Relaxed structures from a DFT study of cyclo[C(CH3)CH2CH2CHCH] adsorbed on Pt(111)

They can include metastable forms and reference structures, such as a clean host or a free molecule. Learned potentials proposed many of the starting structures, and made any amorphous part.

A slab (C6H9Pt76), relaxed in rev-vdW-DF2 with the first 38 atoms held:
91
Lattice="12.1874 0 0 -6.0937 10.5546 0 0 0 25" pbc="T T F"
Pt 0 0 6
Pt 4.811 0.555 6
Pt 9.622 1.111 6
Pt 2.245 1.667 6
Pt 7.056 2.222 6
Pt -0.321 2.777 6
Pt 4.49 3.333 6
Pt 9.301 3.889 6
Pt 1.924 4.444 6
Pt 6.735 5 6
Pt -0.641 5.555 6
Pt 4.169 6.111 6
Pt -3.207 6.666 6
Pt 1.604 7.222 6
Pt 6.414 7.777 6
Pt -0.962 8.333 6
Pt 3.849 8.888 6
Pt -3.528 9.444 6
Pt 1.283 9.999 6
Pt 3.207 0.37 8.283
Pt 8.018 0.926 8.283
Pt 0.641 1.481 8.283
Pt 5.452 2.037 8.283
Pt 10.263 2.592 8.283
Pt 2.886 3.148 8.283
Pt 7.697 3.703 8.283
Pt 0.321 4.259 8.283
Pt 5.132 4.814 8.283
Pt -2.245 5.37 8.283
Pt 2.566 5.925 8.283
Pt 7.377 6.481 8.283
Pt 0 7.036 8.283
Pt 4.811 7.592 8.283
Pt -2.566 8.147 8.283
Pt 2.245 8.703 8.283
Pt -5.132 9.258 8.283
Pt -0.321 9.814 8.283
Pt 4.49 10.369 8.283
Pt 6.417 0.735 10.533
Pt 3.841 1.845 10.533
Pt 1.284 2.961 10.535
Pt 6.099 3.507 10.531
Pt -1.279 4.064 10.533
Pt 3.531 4.639 10.536
Pt 8.344 5.166 10.534
Pt 0.977 5.746 10.539
Pt 5.777 6.288 10.532
Pt -1.598 6.844 10.536
Pt -4.167 7.957 10.53
Pt 0.648 8.511 10.531
Pt -1.929 9.626 10.53
Pt 1.567 0.179 10.581
Pt 11.222 1.272 10.605
Pt 8.684 2.374 10.57
Pt 3.235 7.448 10.591
Pt 5.451 9.08 10.57
Pt 2.902 10.179 10.566
Pt 4.807 0.561 12.827
Pt 2.253 1.666 12.833
Pt 7.04 2.232 12.827
Pt -0.307 2.787 12.813
Pt 4.491 3.334 12.826
Pt 9.31 3.888 12.832
Pt 1.936 4.449 12.831
Pt 6.744 4.987 12.83
Pt -0.631 5.554 12.829
Pt 4.176 6.11 12.835
Pt -3.189 6.655 12.822
Pt 1.615 7.227 12.834
Pt 6.437 7.738 12.799
Pt -0.955 8.326 12.826
Pt -3.497 9.435 12.823
Pt 1.256 9.988 12.805
Pt 9.576 1.124 12.979
Pt 3.881 8.928 13.005
Pt -6.043 10.519 13.024
C 4.245 9.823 14.922
C 9.564 0.546 15.006
C 5.695 10.201 15.091
H 6.516 8.176 15.216
H 8.507 0.438 15.281
H 0.309 1.731 15.304
H 3.883 8.96 15.512
H 10.246 2.566 15.576
C 6.595 9.158 15.719
H -4.536 9.465 15.704
C -0.362 1.014 15.803
C 10.368 1.513 15.867
H 0.053 0.869 16.815
H 6.294 9.016 16.775
H 9.984 1.426 16.901

A slab (C6H9Pt76), relaxed in rev-vdW-DF2 with the first 38 atoms held:
91
Lattice="12.1874 0 0 -6.0937 10.5546 0 0 0 25" pbc="T T F"
Pt 0 0 6
Pt 4.811 0.555 6
Pt 9.622 1.111 6
Pt 2.245 1.667 6
Pt 7.056 2.222 6
Pt -0.321 2.777 6
Pt 4.49 3.333 6
Pt 9.301 3.889 6
Pt 1.924 4.444 6
Pt 6.735 5 6
Pt -0.641 5.555 6
Pt 4.169 6.111 6
Pt -3.207 6.666 6
Pt 1.604 7.222 6
Pt 6.414 7.777 6
Pt -0.962 8.333 6
Pt 3.849 8.888 6
Pt -3.528 9.444 6
Pt 1.283 9.999 6
Pt 3.207 0.37 8.283
Pt 8.018 0.926 8.283
Pt 0.641 1.481 8.283
Pt 5.452 2.037 8.283
Pt 10.263 2.592 8.283
Pt 2.886 3.148 8.283
Pt 7.697 3.703 8.283
Pt 0.321 4.259 8.283
Pt 5.132 4.814 8.283
Pt -2.245 5.37 8.283
Pt 2.566 5.925 8.283
Pt 7.377 6.481 8.283
Pt 0 7.036 8.283
Pt 4.811 7.592 8.283
Pt -2.566 8.147 8.283
Pt 2.245 8.703 8.283
Pt -5.132 9.258 8.283
Pt -0.321 9.814 8.283
Pt 4.49 10.369 8.283
Pt 6.424 0.737 10.54
Pt 3.854 1.838 10.532
Pt 1.294 2.956 10.524
Pt 6.116 3.504 10.536
Pt -1.28 4.072 10.526
Pt 3.544 4.618 10.536
Pt 8.348 5.174 10.536
Pt 0.969 5.735 10.537
Pt 5.784 6.289 10.534
Pt -1.6 6.853 10.537
Pt 3.22 7.401 10.527
Pt -4.164 7.96 10.536
Pt 0.651 8.515 10.535
Pt -1.928 9.631 10.533
Pt 1.56 0.18 10.617
Pt 11.228 1.274 10.6
Pt 8.693 2.379 10.583
Pt 5.47 9.089 10.578
Pt 2.9 10.194 10.557
Pt 4.834 0.554 12.838
Pt 2.296 1.685 12.824
Pt 7.073 2.223 12.844
Pt -0.284 2.829 12.779
Pt 4.523 3.33 12.83
Pt 9.32 3.901 12.835
Pt 1.957 4.452 12.828
Pt 6.761 4.986 12.836
Pt -0.624 5.572 12.832
Pt 4.194 6.087 12.832
Pt -3.186 6.665 12.837
Pt 1.609 7.213 12.831
Pt 6.445 7.744 12.818
Pt -0.942 8.331 12.832
Pt 3.838 8.825 12.779
Pt -3.486 9.43 12.827
Pt 1.286 9.993 12.823
Pt 9.628 1.125 13.002
Pt 0.038 0.013 13.111
C 9.978 0.743 15.045
C 4.947 10.267 15.003
H 0.414 2.445 15.088
H 4.726 9.201 15.133
C 0.136 0.274 15.313
H 9 0.385 15.393
H 10.247 2.899 15.488
H -4.826 8.996 15.578
H -3.86 10.493 15.707
C -0.075 1.717 15.766
C 10.58 1.911 15.834
C -4.838 10.038 15.926
H 0.404 1.863 16.749
H 10.242 1.806 16.881
H -4.964 10.042 17.025
